Relaxed surfaces of Hf5N8Sc2Rb (P63/mmc)

Miller indices refer to the conventional cell with roughly a = 3.2 Å, c = 44.9 Å. A slab's termination, or an adsorbate's site, needn't be the most stable one. Unless it was free, the lattice is the bulk crystal's, which may come from another functional.

A (0001) slab (20 Hf, 32 N, 4 Rb and 8 Sc atoms), relaxed in r2SCAN:
64
Lattice="3.2189 0 0 0 5.5753 0 0 0 60.6888" pbc="T T F"
Rb 1.609 0.855 8.047
N 0 1.837 10.256
N 1.609 4.671 10.303
Hf 1.609 2.799 11.158
Hf 0 5.569 11.236
N 1.609 0.941 12.701
N 0 3.71 12.684
Hf 0 1.865 13.986
Hf 1.609 4.646 13.996
N 0 0.002 15.227
N 1.609 2.791 15.228
Sc 1.609 0.932 16.555
Sc 0 3.72 16.558
N 0 1.861 17.896
N 1.609 4.649 17.897
Hf 0 0.002 19.153
Hf 1.609 2.79 19.153
N 1.609 0.931 20.413
N 0 3.719 20.413
Sc 0 1.86 21.756
Sc 1.609 4.648 21.756
N 0 0.002 23.075
N 1.609 2.79 23.075
Hf 1.609 0.931 24.314
Hf 0 3.718 24.314
N 0 1.86 25.633
N 1.609 4.648 25.633
Hf 0 0.003 27.072
Hf 1.609 2.791 27.072
N 1.609 0.932 28.056
N 0 3.719 28.056
Rb 0 1.861 30.344
Rb 1.609 4.649 30.345
N 1.609 0.932 32.633
N 0 3.719 32.633
Hf 0 0.003 33.617
Hf 1.609 2.791 33.617
N 0 1.86 35.056
N 1.609 4.648 35.056
Hf 1.609 0.93 36.375
Hf 0 3.718 36.375
N 0 0.002 37.614
N 1.609 2.79 37.614
Sc 0 1.86 38.933
Sc 1.609 4.648 38.933
N 1.609 0.931 40.276
N 0 3.719 40.276
Hf 0 0.002 41.536
Hf 1.609 2.79 41.536
N 0 1.861 42.792
N 1.609 4.649 42.793
Sc 1.609 0.932 44.131
Sc 0 3.72 44.133
N 0 0.003 45.461
N 1.609 2.79 45.462
Hf 0 1.858 46.692
Hf 1.609 4.652 46.702
N 1.609 0.923 48.004
N 0 3.729 47.988
Hf 0 0.012 49.53
Hf 1.609 2.781 49.453
N 0 1.884 50.386
N 1.609 4.624 50.433
Rb 0 3.643 52.642

A (10-11) slab (40 Hf, 64 N, 8 Rb and 16 Sc atoms), relaxed in r2SCAN with the first 47 atoms held:
128
Lattice="3.2189 0 0 1.6095 44.8755 0 0 0 26.8583" pbc="T T F"
Hf 1.609 27.217 11.578
Sc 3.219 41.872 11.559
Hf 3.219 14.098 11.692
N 1.609 0.854 11.799
N 1.609 30.952 11.81
N 3.219 18.089 11.941
Hf 1.609 4.75 12.042
N 1.609 35.524 12.095
Hf 3.219 22.005 12.184
N 1.609 8.486 12.274
Hf 1.609 39.259 12.327
N 3.219 25.92 12.428
N 1.609 13.058 12.559
N 1.609 43.156 12.57
Hf 3.219 29.912 12.677
Sc 3.219 2.138 12.81
Hf 1.609 16.793 12.791
N 1.609 20.689 13.034
N 3.219 6.009 13.051
Hf 3.219 36.449 13.083
Rb 3.219 10.714 13.344
Sc 1.609 24.547 13.274
N 3.219 40.441 13.332
N 1.609 28.418 13.515
N 3.219 15.419 13.637
Hf 3.219 44.356 13.576
N 1.609 3.396 13.819
Rb 1.609 33.123 13.807
Sc 3.219 19.29 13.877
Hf 1.609 7.388 14.068
N 3.219 23.147 14.118
N 1.609 37.828 14.1
Sc 1.609 41.699 14.341
Hf 3.219 27.044 14.36
Hf 1.609 13.925 14.475
N 3.219 0.681 14.581
N 3.219 30.779 14.593
N 1.609 17.916 14.723
Hf 3.219 4.577 14.824
N 3.219 35.351 14.877
Hf 1.609 21.832 14.967
N 3.219 8.312 15.056
Hf 3.219 39.086 15.11
N 1.609 25.747 15.21
N 3.219 12.884 15.341
N 3.219 42.983 15.352
Hf 1.609 29.739 15.459
Rb 1.609 33.502 7.633
Hf 3.219 44.612 8.183
N 1.609 28.672 8.314
N 3.219 15.707 8.357
N 1.609 3.698 8.51
Sc 3.219 19.687 8.526
Hf 1.609 7.45 8.668
N 3.219 23.394 8.817
Hf 3.219 27.645 8.898
N 1.609 38.193 8.898
Sc 1.609 41.96 8.886
N 3.219 0.874 9.043
Hf 1.609 14.513 8.985
N 3.219 31.419 9.035
Hf 3.219 4.703 9.117
N 1.609 18.402 9.253
Hf 1.609 22.329 9.344
N 3.219 35.388 9.292
N 3.219 8.48 9.375
Hf 1.609 30.398 9.623
Hf 3.219 39.15 9.567
N 3.219 13.299 9.79
N 1.609 26.131 9.796
N 3.219 43.277 9.815
Hf 3.219 17.012 9.862
Sc 1.609 2.242 9.97
Hf 1.609 36.329 10
Rb 1.609 10.965 10.06
N 1.609 6.19 10.307
N 3.219 20.81 10.335
Sc 3.219 24.772 10.316
N 1.609 40.664 10.658
Hf 1.609 44.504 10.839
N 1.609 15.643 10.854
N 3.219 28.462 10.856
Rb 3.219 33.29 11.012
N 3.219 3.577 11.063
Sc 1.609 19.496 11.155
Hf 3.219 7.571 11.339
N 1.609 23.298 11.376
N 3.219 38.124 11.467
Sc 1.609 1.951 15.539
Hf 3.219 16.604 15.516
N 1.609 5.713 15.681
N 3.219 20.507 15.803
Hf 1.609 36.252 15.812
Sc 3.219 24.317 16.008
N 1.609 40.18 16.03
Rb 1.609 10.559 16.152
N 3.219 28.227 16.286
N 1.609 15.322 16.364
N 3.219 3.18 16.493
Hf 1.609 44.132 16.476
Sc 1.609 19.116 16.741
N 1.609 23.011 16.836
N 3.219 37.593 16.815
Rb 3.219 32.908 17.132
Hf 3.219 7.531 17.159
Hf 1.609 26.755 17.159
N 1.609 0.69 17.281
Hf 3.219 13.518 17.413
Sc 3.219 41.672 17.439
N 3.219 17.557 17.452
N 1.609 30.431 17.51
Hf 1.609 4.697 17.614
Hf 3.219 21.489 17.821
N 1.609 35.314 17.77
N 1.609 8.494 17.863
N 3.219 25.471 17.927
N 1.609 42.8 17.869
Hf 1.609 39.073 18.013
Sc 3.219 1.821 18.126
N 1.609 12.585 18.134
Hf 1.609 16.303 18.146
Hf 3.219 29.327 18.111
N 3.219 5.688 18.241
N 1.609 20.395 18.321
Hf 3.219 36.362 18.476
Sc 1.609 24.167 18.635
N 3.219 39.995 18.677
Rb 3.219 10.372 19.495

A (10-11) slab (40 Hf, 64 N, 8 Rb and 16 Sc atoms), relaxed in r2SCAN with the first 49 atoms held:
128
Lattice="3.2189 0 0 1.6095 44.8755 0 0 0 27.0118" pbc="T T F"
N 3.219 3.569 11.501
Rb 3.219 33.296 11.489
Sc 1.609 19.463 11.559
Hf 3.219 7.561 11.749
N 1.609 23.321 11.799
N 3.219 38.001 11.782
Hf 1.609 27.217 12.042
Sc 3.219 41.872 12.023
Hf 3.219 14.098 12.156
N 1.609 0.854 12.263
N 1.609 30.952 12.274
N 3.219 18.089 12.404
Hf 1.609 4.75 12.505
Hf 3.219 22.005 12.648
N 1.609 35.524 12.559
N 1.609 8.486 12.738
Hf 1.609 39.259 12.791
N 3.219 25.92 12.892
N 1.609 13.058 13.022
N 1.609 43.156 13.034
Hf 3.219 29.912 13.14
Sc 3.219 2.138 13.274
Hf 1.609 16.793 13.255
N 3.219 6.009 13.515
N 1.609 20.689 13.497
Hf 3.219 36.449 13.547
Sc 1.609 24.547 13.737
Rb 3.219 10.714 13.807
N 3.219 40.441 13.796
N 1.609 28.418 13.978
Hf 3.219 44.356 14.039
N 3.219 15.419 14.1
N 1.609 3.396 14.283
Sc 3.219 19.29 14.341
Rb 1.609 33.123 14.271
Hf 1.609 7.388 14.531
N 3.219 23.147 14.581
N 1.609 37.828 14.564
Hf 3.219 27.044 14.824
Sc 1.609 41.699 14.805
Hf 1.609 13.925 14.938
N 3.219 0.681 15.045
N 3.219 30.779 15.056
N 1.609 17.916 15.187
Hf 3.219 4.577 15.288
N 3.219 35.351 15.341
Hf 1.609 21.832 15.43
N 3.219 8.312 15.52
Hf 3.219 39.086 15.573
Rb 3.219 10.637 7.364
Rb 1.609 32.899 7.739
Hf 3.219 36.919 8.133
N 3.219 6.437 8.222
Sc 1.609 24.9 8.408
N 3.219 40.882 8.539
Hf 3.219 44.728 8.658
N 3.219 15.653 8.815
N 1.609 28.713 8.752
Sc 3.219 19.656 8.941
N 1.609 3.656 8.961
Hf 1.609 7.445 9.054
N 3.219 23.579 9.107
N 1.609 38.096 9.051
Sc 1.609 41.951 9.093
Hf 3.219 27.65 9.272
Hf 3.219 4.792 9.409
Hf 1.609 14.433 9.415
N 3.219 0.904 9.532
N 3.219 31.401 9.53
N 1.609 18.367 9.686
N 3.219 35.749 9.693
Hf 1.609 22.254 9.881
Hf 3.219 39.453 9.864
N 3.219 8.65 9.974
Hf 1.609 30.35 10.143
N 1.609 26.038 10.205
N 3.219 43.392 10.242
N 3.219 13.26 10.274
Hf 3.219 16.967 10.298
Sc 1.609 2.345 10.441
N 3.219 20.853 10.725
N 1.609 6.15 10.784
Rb 1.609 10.881 10.823
Hf 1.609 36.61 10.785
Sc 3.219 24.735 11.011
N 1.609 40.596 11.078
N 1.609 15.632 11.319
N 3.219 28.482 11.303
Hf 1.609 44.524 11.309
N 1.609 25.784 15.649
N 3.219 42.992 15.797
N 3.219 12.882 15.912
Hf 1.609 29.803 15.893
Sc 1.609 1.953 16.03
Hf 3.219 16.627 16.046
N 1.609 5.753 16.07
N 3.219 20.519 16.29
Hf 1.609 36.185 16.286
N 1.609 40.258 16.37
Sc 3.219 24.312 16.632
N 1.609 15.343 16.681
N 3.219 28.303 16.736
N 3.219 3.186 16.998
Rb 1.609 10.504 17.007
Hf 1.609 44.094 16.974
N 1.609 22.944 17.224
Hf 3.219 6.979 17.312
Sc 1.609 19.081 17.327
N 3.219 37.783 17.297
Sc 3.219 41.529 17.605
Hf 1.609 26.701 17.726
N 1.609 0.641 17.787
Hf 3.219 13.984 17.772
N 3.219 17.675 17.932
Hf 1.609 4.591 18.039
N 1.609 30.494 17.951
Hf 3.219 21.568 18.182
N 3.219 25.629 18.205
N 1.609 42.584 18.235
N 1.609 35.67 18.271
N 1.609 6.651 18.525
Hf 3.219 29.382 18.519
Rb 3.219 33.381 18.492
Sc 3.219 1.808 18.643
Hf 1.609 16.256 18.722
Hf 1.609 37.521 18.711
N 1.609 20.513 18.792
N 1.609 14.186 19.025

A (10-12) slab (40 Hf, 64 N, 8 Rb and 16 Sc atoms), relaxed in r2SCAN with the first 48 atoms held:
128
Lattice="3.2189 0 0 0 45.1345 0 0 0 26.6866" pbc="T T F"
Sc 0 1.666 11.36
N 0 17.641 11.476
Rb 0 32.875 11.499
N 1.609 40.208 11.476
Hf 1.609 26.774 11.676
N 0 5.515 11.839
N 1.609 12.581 11.782
Hf 0 21.534 11.96
Hf 1.609 44.101 11.96
N 1.609 30.488 12.138
N 0 37.553 12.081
Hf 1.609 16.295 12.244
N 1.609 2.86 12.445
Rb 0 10.193 12.421
N 0 25.427 12.445
Sc 0 41.402 12.561
N 1.609 20.169 12.727
N 1.609 35.033 12.704
Hf 1.609 6.829 12.939
Hf 0 29.396 12.939
N 0 0.103 13.038
N 0 14.871 13.004
Sc 1.609 24.004 13.204
Hf 1.609 38.747 13.166
Hf 0 3.977 13.52
Sc 0 18.72 13.483
N 1.609 42.621 13.649
Hf 1.609 13.328 13.748
N 1.609 27.853 13.683
Hf 0 35.895 13.748
N 0 7.691 13.982
N 0 22.555 13.96
Sc 1.609 1.322 14.126
N 1.609 17.297 14.242
N 0 39.864 14.242
Rb 1.609 32.531 14.265
Hf 0 26.43 14.442
N 0 12.236 14.548
N 1.609 5.171 14.605
Hf 1.609 21.19 14.726
Hf 0 43.757 14.726
N 1.609 37.209 14.848
N 0 30.143 14.905
Hf 0 15.95 15.011
N 0 2.516 15.211
Rb 1.609 9.849 15.188
N 1.609 25.083 15.211
Sc 1.609 41.058 15.327
Hf 0 6.147 7.684
Rb 1.609 32.771 7.767
Rb 1.609 10.255 8.192
Sc 0 19.403 8.159
N 0 7.948 8.288
Hf 1.609 14.171 8.385
Hf 0 36.723 8.382
N 1.609 43.505 8.373
N 1.609 28.435 8.494
N 0 23.124 8.685
Sc 1.609 2.007 8.762
N 1.609 18.052 8.785
N 0 13.044 8.909
Hf 0 27.355 9.02
N 0 40.602 8.97
N 1.609 5.781 9.099
Hf 1.609 22.019 9.14
Hf 0 44.379 9.138
N 1.609 37.807 9.347
N 0 31.103 9.413
Hf 0 16.725 9.476
Sc 1.609 41.733 9.454
N 0 3.143 9.75
N 1.609 25.817 9.823
N 0 35.44 9.853
N 0 20.45 10.035
Hf 1.609 30.019 9.961
Hf 0 7.302 10.234
Hf 0 39.18 10.249
N 1.609 15.203 10.256
Sc 0 24.397 10.271
N 1.609 0.563 10.38
Hf 1.609 4.371 10.631
Sc 1.609 19.103 10.768
Hf 0 13.621 11.005
N 0 28.096 11.008
Hf 1.609 36.232 11.001
N 0 43.049 10.951
N 1.609 8.089 11.24
N 1.609 22.883 11.222
N 0 34.635 15.447
N 0 19.841 15.465
Hf 0 6.492 15.685
N 1.609 14.628 15.678
Hf 1.609 29.103 15.682
N 1.609 44.81 15.735
Sc 0 23.621 15.918
Hf 0 38.353 16.056
N 0 42.161 16.306
Hf 1.609 3.544 16.438
Sc 1.609 18.327 16.416
N 0 27.521 16.431
Hf 1.609 35.422 16.452
Hf 0 12.706 16.725
N 1.609 22.275 16.652
N 1.609 7.284 16.834
N 0 16.907 16.863
N 1.609 39.581 16.936
Sc 0 0.991 17.232
Hf 1.609 25.999 17.21
N 0 4.917 17.339
N 1.609 11.621 17.274
Hf 0 20.705 17.547
Hf 1.609 43.48 17.549
N 0 36.943 17.587
N 1.609 2.122 17.717
Hf 1.609 15.369 17.667
N 1.609 29.68 17.777
N 0 24.673 17.902
Sc 0 40.717 17.925
N 1.609 19.601 18.001
N 0 14.289 18.192
Hf 1.609 6.001 18.304
Hf 0 28.553 18.302
N 0 44.353 18.314
N 1.609 34.776 18.399
Sc 1.609 23.321 18.527
Rb 0 32.469 18.495
Rb 0 9.953 18.92
Hf 1.609 36.577 19.003

A (10-13) slab (40 Hf, 64 N, 8 Rb and 16 Sc atoms), relaxed in r2SCAN with the first 48 atoms held:
128
Lattice="3.2189 0 0 1.6095 45.5629 0 0 0 26.7198" pbc="T T F"
N 3.219 14.277 11.411
N 1.609 39.66 11.424
N 1.609 19.581 11.456
N 3.219 24.847 11.494
N 1.609 29.917 11.496
Sc 1.609 0.684 11.709
N 3.219 36.973 11.868
N 3.219 7.05 11.952
Hf 1.609 12.691 12.06
Sc 3.219 18.089 12.123
Hf 1.609 43.516 12.144
Sc 1.609 23.38 12.166
Hf 3.219 28.778 12.228
N 1.609 34.42 12.336
N 1.609 4.497 12.421
Sc 3.219 40.785 12.58
N 3.219 11.553 12.793
N 1.609 16.623 12.795
N 3.219 21.888 12.832
N 3.219 1.81 12.864
N 1.609 27.193 12.878
Hf 1.609 38.098 13.023
Rb 1.609 9.131 13.286
N 3.219 44.585 13.289
Hf 3.219 35.217 13.431
Hf 3.219 15.232 13.48
Hf 1.609 20.479 13.515
Hf 3.219 25.726 13.549
Hf 3.219 5.741 13.599
Rb 1.609 31.827 13.743
N 1.609 41.936 13.74
Hf 1.609 2.859 14.006
N 1.609 13.765 14.152
N 3.219 19.069 14.197
N 1.609 24.335 14.235
N 3.219 29.405 14.236
N 3.219 39.148 14.165
Sc 3.219 0.172 14.449
N 1.609 36.461 14.608
N 1.609 6.538 14.693
Hf 3.219 12.18 14.801
Sc 1.609 17.578 14.863
Sc 3.219 22.869 14.906
Hf 3.219 43.005 14.885
Hf 1.609 28.267 14.969
N 3.219 33.908 15.077
N 3.219 3.985 15.161
Sc 1.609 40.274 15.32
Rb 1.609 32.055 6.98
Hf 3.219 16.236 8.129
Hf 3.219 36.324 8.124
Hf 3.219 6.422 8.21
Hf 1.609 21.475 8.184
Hf 3.219 26.807 8.267
Hf 1.609 3.729 8.49
N 1.609 43.162 8.534
N 1.609 14.857 8.628
N 3.219 30.434 8.686
N 3.219 20.165 8.752
N 1.609 25.458 8.8
N 3.219 40.203 8.937
N 1.609 7.365 9.012
Sc 3.219 1.143 9.079
N 1.609 37.381 9.139
Sc 1.609 18.646 9.397
Sc 3.219 23.924 9.413
Hf 1.609 29.431 9.389
Hf 3.219 43.944 9.399
Hf 3.219 13.437 9.465
N 3.219 34.996 9.541
Sc 1.609 41.299 9.492
N 3.219 4.964 9.714
Rb 3.219 9.746 9.99
N 1.609 12.209 9.957
N 3.219 17.2 10.061
N 1.609 22.405 10.08
Hf 3.219 38.698 10.122
N 1.609 2.298 10.188
N 3.219 27.627 10.161
Hf 1.609 15.83 10.708
Rb 3.219 32.374 10.739
Hf 1.609 35.733 10.721
N 1.609 45.18 10.686
Hf 3.219 21.017 10.804
Hf 1.609 6.241 10.917
Hf 1.609 26.239 10.856
N 3.219 42.511 11.065
Hf 3.219 3.399 11.22
N 1.609 1.267 15.343
N 3.219 16.117 15.422
N 1.609 11.076 15.504
N 1.609 21.399 15.483
N 3.219 26.651 15.594
Hf 3.219 37.541 15.9
N 1.609 43.968 15.909
Rb 3.219 8.623 16.088
Hf 1.609 34.616 16.12
Hf 1.609 14.638 16.43
Hf 3.219 19.945 16.419
N 3.219 41.312 16.358
Hf 1.609 25.146 16.486
Hf 1.609 5.431 16.642
N 3.219 13.284 16.773
N 1.609 18.568 16.756
N 3.219 23.809 16.823
N 1.609 38.718 16.842
N 1.609 28.869 16.949
Hf 3.219 2.557 16.957
N 3.219 36.062 17.36
N 3.219 6.364 17.475
Sc 3.219 45.333 17.451
N 1.609 3.581 17.592
Hf 1.609 11.549 17.552
Sc 3.219 17.051 17.605
Hf 3.219 27.575 17.598
Rb 3.219 31.384 17.596
Sc 1.609 22.282 17.671
Hf 1.609 42.626 17.657
N 3.219 0.797 17.924
Sc 3.219 39.822 17.893
N 1.609 15.889 17.953
N 3.219 21.125 18.01
N 1.609 33.831 18.006
N 1.609 26.314 18.093
N 3.219 10.551 18.211
N 3.219 43.425 18.471
Hf 1.609 35.566 18.749
Rb 1.609 8.08 19.283
